Relaxed surfaces of Ge2Si15GaTe2 (Cmc21)

Miller indices refer to the conventional cell with roughly a = 3.9 Å, b = 12.9 Å, c = 72.1 Å. A slab's termination, or an adsorbate's site, needn't be the most stable one. Unless it was free, the lattice is the bulk crystal's, which may come from another functional.

A (001) slab (4 Ga, 8 Ge, 60 Si and 8 Te atoms), relaxed in r2SCAN+D4 with the first 70 atoms held:
80
Lattice="3.8738 0 0 1.9369 6.4345 0 0 0 83.8517" pbc="T T F"
Si 3.874 0.503 12.316
Si 1.937 4.634 12.757
Si 3.874 4.001 13.952
Si 3.874 1.671 14.353
Si 1.937 1.091 15.573
Si 3.874 5.194 15.986
Si 1.937 4.604 17.202
Si 1.937 2.273 17.612
Si 3.874 1.687 18.83
Si 1.937 5.79 19.239
Si 3.874 5.2 20.455
Si 3.874 2.872 20.867
Si 1.937 2.274 22.073
Si 3.874 6.394 22.479
Ge 1.937 5.827 23.751
Ge 1.937 3.418 24.177
Si 3.874 2.85 25.449
Si 3.874 0.536 25.855
Si 3.874 6.372 27.061
Si 3.874 4.045 27.473
Si 1.937 3.454 28.69
Si 1.937 1.122 29.098
Si 3.874 0.537 30.315
Si 1.937 4.64 30.727
Si 3.874 4.05 31.943
Si 3.874 1.718 32.354
Si 1.937 1.138 33.573
Si 3.874 5.244 33.977
Si 1.937 4.61 35.173
Si 1.937 2.306 35.609
Ge 3.874 1.777 36.895
Si 1.937 5.859 37.145
Te 3.874 5.368 38.763
Ga 3.874 2.655 39.165
Te 1.937 2.475 40.789
Te 1.937 6.13 43.063
Ga 3.874 6.276 44.692
Te 1.937 2.559 45.099
Si 3.874 3.048 46.718
Ge 3.874 5.4 46.964
Si 1.937 5.932 48.249
Si 3.874 1.8 48.69
Si 1.937 2.433 49.885
Si 1.937 4.763 50.286
Si 3.874 5.343 51.506
Si 1.937 1.24 51.919
Si 3.874 1.83 53.135
Si 3.874 4.162 53.545
Si 1.937 4.747 54.763
Si 3.874 0.644 55.172
Si 1.937 1.235 56.388
Si 1.937 3.562 56.8
Si 3.874 4.16 58.006
Si 1.937 0.04 58.412
Ge 3.874 0.608 59.684
Ge 3.874 3.017 60.11
Si 1.937 3.585 61.382
Si 1.937 5.899 61.788
Si 1.937 0.063 62.994
Si 1.937 2.39 63.406
Si 3.874 2.98 64.623
Si 3.874 5.312 65.031
Si 1.937 5.897 66.248
Si 3.874 1.794 66.66
Si 1.937 2.385 67.876
Si 1.937 4.716 68.287
Si 3.874 5.296 69.506
Si 1.937 1.191 69.91
Si 3.874 1.825 71.106
Si 3.874 4.129 71.542
Te 3.874 0.29 7.121
Ga 1.937 0.159 8.751
Te 3.874 3.878 9.177
Si 1.937 3.383 10.79
Ge 1.937 1.031 11.028
Ge 1.937 4.656 72.831
Si 3.874 0.573 73.073
Te 1.937 1.068 74.686
Ga 1.937 3.783 75.108
Te 3.874 3.916 76.739

A (010) slab (8 Ga, 16 Ge, 120 Si and 16 Te atoms), relaxed in r2SCAN+D4 with the first 60 atoms held:
160
Lattice="3.8738 0 0 0 71.866 0 0 0 26.7898" pbc="T T F"
Ge 1.937 30.899 11.212
Te 1.937 39.1 11.244
Si 1.937 8.357 11.316
Si 1.937 12.832 11.3
Si 1.937 26.357 11.269
Si 1.937 43.886 11.369
Si 1.937 57.408 11.412
Si 1.937 61.877 11.418
Si 0 27.577 11.849
Si 0 9.577 11.896
Si 0 23.101 11.865
Ge 0 5.035 11.954
Si 0 42.69 12.002
Si 0 47.136 11.972
Si 0 60.661 12.008
Si 0 65.106 11.978
Si 1.937 6.321 12.484
Si 1.937 19.858 12.452
Si 1.937 24.318 12.45
Si 1.937 45.92 12.562
Si 1.937 50.39 12.568
Si 1.937 63.911 12.611
Te 1.937 1.141 12.653
Te 1.937 68.697 12.736
Ga 0 2.765 12.833
Si 0 16.481 13.028
Si 0 21.064 13.05
Si 0 49.173 13.158
Ge 0 53.687 13.194
Si 0 67.079 13.225
Si 1.937 13.24 13.632
Ge 1.937 17.754 13.595
Si 1.937 31.146 13.565
Si 1.937 56.997 13.74
Si 1.937 52.414 13.762
Ga 1.937 38.698 13.957
Te 0 32.764 14.053
Te 0 37.074 14.137
Si 0 9.987 14.228
Si 0 14.457 14.222
Si 0 27.978 14.179
Si 0 42.254 14.306
Si 0 55.79 14.338
Si 0 60.251 14.34
Si 1.937 6.757 14.787
Si 1.937 11.203 14.818
Si 1.937 24.728 14.782
Si 1.937 29.173 14.812
Ge 1.937 40.968 14.835
Si 1.937 45.51 14.894
Si 1.937 59.034 14.925
Si 1.937 63.51 14.941
Si 0 7.953 15.421
Si 0 21.475 15.377
Si 0 25.944 15.372
Te 0 3.168 15.546
Si 0 44.29 15.474
Si 0 48.765 15.49
Si 0 62.29 15.521
Ge 0 66.832 15.578
Si 0 30.756 6.704
Si 0 13.715 6.962
Te 1.937 37.343 7.011
Ge 0 16.607 7.157
Si 0 56.413 7.192
Te 1.937 32.362 7.403
Ga 0 38.866 7.492
Si 0 53.513 7.454
Si 1.937 42.335 7.657
Si 1.937 14.93 7.85
Si 1.937 55.12 7.957
Si 0 24.514 8.106
Si 0 63.205 8.229
Si 1.937 10.429 8.315
Si 0 11.693 8.292
Si 0 7.015 8.413
Si 0 29.079 8.427
Ge 0 41.143 8.352
Si 0 58.554 8.414
Si 1.937 27.789 8.475
Si 1.937 59.847 8.515
Te 1.937 3.566 8.701
Si 1.937 8.181 8.948
Si 1.937 25.56 8.949
Si 1.937 44.256 9.012
Si 0 45.523 9.013
Si 1.937 48.915 9.103
Si 1.937 62.128 9.072
Ge 0 17.945 9.39
Te 0 70.44 9.436
Si 0 4.973 9.545
Si 1.937 21.374 9.491
Si 0 22.654 9.538
Si 0 52.214 9.546
Si 0 65.158 9.545
Ge 1.937 66.509 9.497
Si 0 47.738 9.642
Ga 1.937 68.9 9.93
Si 1.937 19.17 10.094
Ga 1.937 33.054 10.058
Si 1.937 14.866 10.187
Si 1.937 50.982 10.19
Si 1.937 55.388 10.28
Te 0 34.675 10.351
Si 0 11.623 10.728
Si 0 29.618 10.723
Si 0 40.724 10.718
Si 0 16.016 10.785
Si 0 58.616 10.84
Ge 0 54.185 10.876
Ge 1.937 18.252 15.914
Si 1.937 22.683 15.95
Si 1.937 51.949 16.005
Si 1.937 4.791 16.071
Si 1.937 47.556 16.062
Si 1.937 65.551 16.067
Te 1.937 70.608 16.439
Si 0 19.455 16.51
Si 0 15.049 16.6
Si 0 50.799 16.603
Si 0 55.103 16.695
Ga 0 68.987 16.732
Ga 0 32.967 16.86
Si 1.937 11.805 17.148
Si 1.937 16.281 17.244
Si 1.937 29.225 17.245
Si 1.937 40.906 17.245
Ge 0 30.576 17.292
Si 0 57.307 17.299
Si 1.937 58.587 17.252
Te 1.937 34.507 17.354
Ge 1.937 53.878 17.4
Si 0 12.982 17.687
Si 0 26.195 17.718
Si 0 8.323 17.777
Si 1.937 9.59 17.777
Si 0 44.114 17.842
Si 0 61.493 17.84
Te 0 39.499 18.089
Si 0 23.914 18.274
Si 0 63.722 18.315
Ge 1.937 5.21 18.438
Si 1.937 22.621 18.376
Si 1.937 42.948 18.377
Si 1.937 65.012 18.363
Si 0 46.362 18.475
Si 1.937 47.626 18.498
Si 1.937 27.272 18.56
Si 1.937 60.447 18.684
Si 0 19.187 18.833
Si 0 50.863 18.94
Si 0 6.402 19.133
Ga 1.937 2.933 19.298
Si 1.937 17.58 19.336
Te 0 68.295 19.387
Si 1.937 20.48 19.598
Ge 1.937 52.54 19.633
Te 0 1.41 19.778
Si 1.937 49.648 19.828
Si 1.937 66.689 20.086

A (021) slab (8 Ga, 16 Ge, 120 Si and 16 Te atoms), relaxed in r2SCAN+D4 with the first 110 atoms held:
160
Lattice="3.8738 0 0 1.9369 72.1535 0 0 0 31.8909" pbc="T T F"
Si 3.874 58.809 11.408
Si 1.937 50.965 11.526
Si 3.874 16.526 11.555
Si 3.874 28.071 11.68
Si 1.937 62.104 11.715
Si 3.874 54.246 11.839
Si 1.937 17.78 12.043
Si 3.874 65.403 12.024
Si 1.937 29.337 12.148
Si 1.937 57.661 12.112
Si 1.937 13.338 12.442
Si 3.874 60.943 12.407
Ge 1.937 68.769 12.362
Si 1.937 24.88 12.564
Te 1.937 0.566 12.741
Si 1.937 64.24 12.71
Si 3.874 14.603 12.916
Si 3.874 26.146 13.038
Si 3.874 67.536 13.006
Ga 1.937 71.11 13.031
Si 3.874 10.147 13.331
Ga 3.874 40.603 13.256
Si 1.937 44.175 13.287
Si 3.874 21.703 13.437
Si 3.874 33.045 13.539
Te 1.937 39.001 13.58
Si 3.874 47.47 13.582
Si 1.937 11.413 13.8
Si 1.937 22.957 13.925
Te 1.937 34.7 13.882
Ge 3.874 42.941 13.929
Si 1.937 50.766 13.885
Si 3.874 54.048 14.18
Ge 1.937 6.895 14.264
Si 1.937 18.391 14.312
Si 1.937 46.308 14.269
Si 1.937 29.945 14.433
Si 1.937 57.462 14.453
Si 3.874 49.606 14.577
Si 3.874 8.223 14.676
Ge 3.874 19.709 14.764
Si 3.874 60.744 14.766
Si 1.937 52.901 14.884
Si 3.874 31.192 14.957
Ge 3.874 56.246 15.132
Si 1.937 64.037 15.069
Si 3.874 15.217 15.203
Te 3.874 3.079 15.307
Ga 1.937 4.713 15.341
Si 3.874 26.762 15.324
Si 3.874 67.303 15.339
Si 1.937 59.585 15.462
Si 1.937 16.481 15.682
Si 1.937 28.026 15.803
Si 3.874 62.878 15.765
Te 1.937 70.947 15.774
Si 1.937 12.03 16.086
Si 1.937 66.169 16.076
Si 1.937 23.575 16.207
Si 3.874 42.902 16.294
Si 3.874 69.378 16.405
Si 3.874 13.294 16.566
Ga 1.937 35.348 16.552
Te 3.874 36.984 16.552
Si 1.937 46.112 16.625
Si 3.874 24.839 16.686
Si 3.874 8.863 16.932
Te 1.937 41.335 16.927
Si 3.874 49.404 16.936
Ge 3.874 20.347 17.125
Si 3.874 31.836 17.212
Si 1.937 52.697 17.239
Si 3.874 44.978 17.362
Si 1.937 10.11 17.456
Si 1.937 21.665 17.577
Ge 1.937 33.164 17.626
Si 1.937 48.245 17.632
Ge 3.874 56.037 17.569
Si 1.937 59.382 17.817
Si 3.874 51.539 17.935
Te 1.937 5.355 18.007
Si 1.937 17.1 17.964
Si 1.937 28.645 18.089
Si 3.874 62.678 18.124
Si 1.937 54.82 18.248
Si 3.874 7.01 18.352
Si 1.937 65.977 18.432
Si 3.874 18.354 18.452
Si 3.874 58.235 18.521
Si 3.874 29.911 18.557
Si 1.937 61.517 18.816
Ge 3.874 69.343 18.771
Si 3.874 13.912 18.851
Si 3.874 25.454 18.972
Te 3.874 1.14 19.15
Si 3.874 64.814 19.119
Si 1.937 15.177 19.325
Si 1.937 26.719 19.447
Si 1.937 68.11 19.415
Ga 3.874 71.684 19.44
Si 1.937 10.721 19.74
Ga 1.937 41.176 19.665
Si 3.874 44.749 19.696
Si 1.937 22.276 19.846
Te 3.874 39.575 19.989
Si 1.937 48.044 19.991
Si 3.874 11.987 20.209
Si 3.874 23.531 20.334
Ge 1.937 43.515 20.338
Si 3.874 51.34 20.294
Si 1.937 32.205 6.704
Te 3.874 33.861 7.311
Si 1.937 30.65 8.526
Si 1.937 26.082 8.689
Si 3.874 29.376 8.687
Si 3.874 27.205 9.433
Si 1.937 42.362 9.553
Ga 3.874 34.647 9.907
Si 1.937 24.329 10.239
Te 1.937 36.267 10.275
Si 3.874 23.063 10.408
Si 1.937 48.907 10.393
Te 3.874 40.89 10.465
Ge 1.937 19.677 10.569
Si 1.937 31.259 10.823
Si 3.874 45.601 10.837
Si 1.937 44.331 10.918
Si 3.874 52.104 11.122
Si 3.874 20.909 11.183
Ge 3.874 32.586 11.204
Si 3.874 47.871 11.217
Ge 1.937 55.453 11.304
Si 3.874 46.905 20.476
Ge 3.874 7.468 20.688
Si 3.874 19.154 20.704
Si 3.874 53.593 20.746
Si 1.937 54.843 20.653
Si 1.937 50.202 20.929
Si 3.874 57.866 20.87
Si 1.937 8.797 21.067
Si 3.874 60.129 21.247
Si 1.937 61.414 21.21
Ge 1.937 20.384 21.324
Si 3.874 17.001 21.478
Si 3.874 64.413 21.481
Si 1.937 15.734 21.646
Te 1.937 3.782 21.698
Si 1.937 67.954 21.786
Ge 1.937 56.887 21.937
Si 3.874 66.683 21.858
Ga 3.874 5.412 21.994
Te 3.874 71.379 22.236
Si 1.937 63.428 22.401
Si 3.874 12.862 22.455
Si 3.874 10.694 23.201
Si 1.937 13.985 23.198
Si 1.937 69.913 23.156
Si 1.937 9.42 23.36
Te 3.874 6.219 24.593
Si 1.937 7.873 25.187

A (023) slab (8 Ga, 16 Ge, 120 Si and 16 Te atoms), relaxed in r2SCAN+D4 with the first 61 atoms held:
160
Lattice="3.8738 0 0 1.9369 74.4134 0 0 0 26.7107" pbc="T T F"
Si 1.937 62.646 11.134
Si 3.874 23.782 11.181
Si 1.937 71.519 11.205
Si 3.874 14.034 11.372
Si 3.874 35.966 11.457
Te 1.937 37.655 11.509
Ge 3.874 59.308 11.466
Si 3.874 68.22 11.481
Si 1.937 15.362 11.626
Si 1.937 55.961 11.716
Si 1.937 64.921 11.75
Ga 3.874 6.698 11.898
Si 1.937 27.755 11.902
Si 3.874 52.665 11.985
Si 3.874 61.637 12.025
Te 1.937 5.083 12.145
Si 3.874 29.083 12.152
Si 1.937 49.369 12.245
Si 3.874 19.351 12.348
Si 1.937 58.226 12.345
Si 3.874 46.15 12.473
Si 1.937 20.671 12.613
Si 3.874 54.94 12.602
Si 1.937 11.06 12.75
Si 1.937 33.066 12.872
Si 1.937 51.643 12.87
Si 3.874 12.379 13.052
Si 3.874 34.384 13.173
Si 3.874 48.379 13.168
Te 1.937 0.941 13.344
Si 3.874 24.775 13.31
Te 1.937 44.715 13.366
Si 1.937 71.69 13.543
Si 1.937 26.095 13.575
Te 3.874 40.364 13.746
Si 1.937 16.364 13.771
Si 3.874 68.427 13.84
Si 3.874 17.692 14.02
Ga 1.937 38.753 14.028
Si 1.937 65.131 14.108
Si 1.937 73.919 14.236
Si 3.874 30.084 14.297
Te 3.874 7.79 14.414
Si 3.874 61.844 14.365
Si 1.937 9.48 14.468
Si 3.874 70.7 14.465
Si 1.937 31.411 14.552
Si 1.937 21.664 14.742
Si 1.937 58.435 14.685
Si 1.937 67.405 14.725
Ge 3.874 23.04 14.961
Si 3.874 55.151 14.96
Si 3.874 64.109 14.994
Si 3.874 13.374 15.196
Si 1.937 51.852 15.229
Ge 1.937 60.763 15.244
Si 3.874 35.407 15.283
Si 1.937 14.702 15.44
Ge 1.937 36.787 15.463
Si 3.874 48.555 15.506
Si 3.874 57.425 15.576
Te 1.937 8.106 6.761
Te 1.937 38.243 6.803
Te 1.937 73.442 6.863
Si 3.874 69.927 7.274
Si 3.874 14.583 7.608
Si 3.874 23.528 7.665
Si 3.874 63.364 7.655
Ga 3.874 36.975 7.769
Si 3.874 72.167 7.887
Si 3.874 9.168 8.03
Si 1.937 28.285 8.045
Si 3.874 56.689 8.204
Si 1.937 66.774 8.23
Si 1.937 69.078 8.267
Si 1.937 15.555 8.381
Si 3.874 65.545 8.491
Si 3.874 20.412 8.554
Ge 1.937 21.952 8.583
Si 1.937 60.272 8.721
Si 3.874 50.192 8.751
Si 1.937 62.573 8.756
Si 3.874 29.256 8.865
Si 1.937 11.518 9.007
Si 1.937 33.715 9.015
Ge 3.874 58.961 8.954
Si 3.874 12.876 9.237
Ge 3.874 35.042 9.227
Si 1.937 53.623 9.347
Si 1.937 55.921 9.322
Si 3.874 25.254 9.395
Te 1.937 41.887 9.635
Si 1.937 47.099 9.617
Si 3.874 52.371 9.606
Si 1.937 26.611 9.721
Ga 3.874 43.463 9.786
Si 1.937 49.392 9.86
Te 3.874 2.145 10.03
Si 1.937 17.204 9.986
Si 3.874 18.56 10.136
Ge 3.874 45.872 10.061
Ge 3.874 72.56 10.264
Ge 3.874 8.642 10.398
Ga 1.937 0.572 10.495
Si 3.874 30.832 10.533
Si 1.937 69.246 10.646
Si 1.937 9.98 10.736
Si 1.937 32.133 10.719
Si 3.874 65.95 10.879
Ge 1.937 22.43 11.045
Si 1.937 27.113 15.641
Si 1.937 54.122 15.832
Si 3.874 28.404 15.883
Si 3.874 50.827 16.066
Si 3.874 18.668 16.166
Ga 1.937 45.087 16.215
Si 1.937 19.954 16.377
Ge 1.937 47.512 16.449
Ge 1.937 74.206 16.648
Ge 1.937 10.381 16.664
Si 1.937 32.187 16.75
Te 3.874 43.507 16.666
Ga 3.874 2.204 16.938
Si 3.874 11.75 16.916
Si 3.874 33.526 16.891
Si 3.874 70.679 16.85
Te 1.937 3.779 17.129
Si 1.937 67.702 17.104
Si 3.874 72.973 17.082
Ge 3.874 24.287 17.209
Si 3.874 64.152 17.388
Si 3.874 66.45 17.364
Si 1.937 25.698 17.488
Si 1.937 15.802 17.586
Si 1.937 37.732 17.701
Si 3.874 17.048 17.805
Ge 1.937 61.112 17.756
Te 3.874 39.353 17.939
Si 1.937 21.53 18.047
Si 3.874 57.5 17.954
Si 3.874 59.801 17.989
Si 1.937 69.881 17.96
Ga 1.937 8.541 18.233
Si 3.874 28.88 18.218
Si 1.937 54.529 18.22
Si 1.937 30.346 18.342
Si 3.874 50.996 18.445
Si 3.874 35.104 18.549
Si 3.874 53.3 18.48
Si 1.937 63.384 18.506
Si 1.937 13.742 18.622
Si 3.874 22.497 18.848
Si 1.937 47.91 18.825
Si 3.874 12.547 19.141
Si 1.937 27.472 19.149
Si 1.937 56.71 19.056
Te 3.874 7.255 19.18
Si 1.937 36.066 19.354
Si 1.937 50.148 19.439
Te 3.874 46.634 19.849
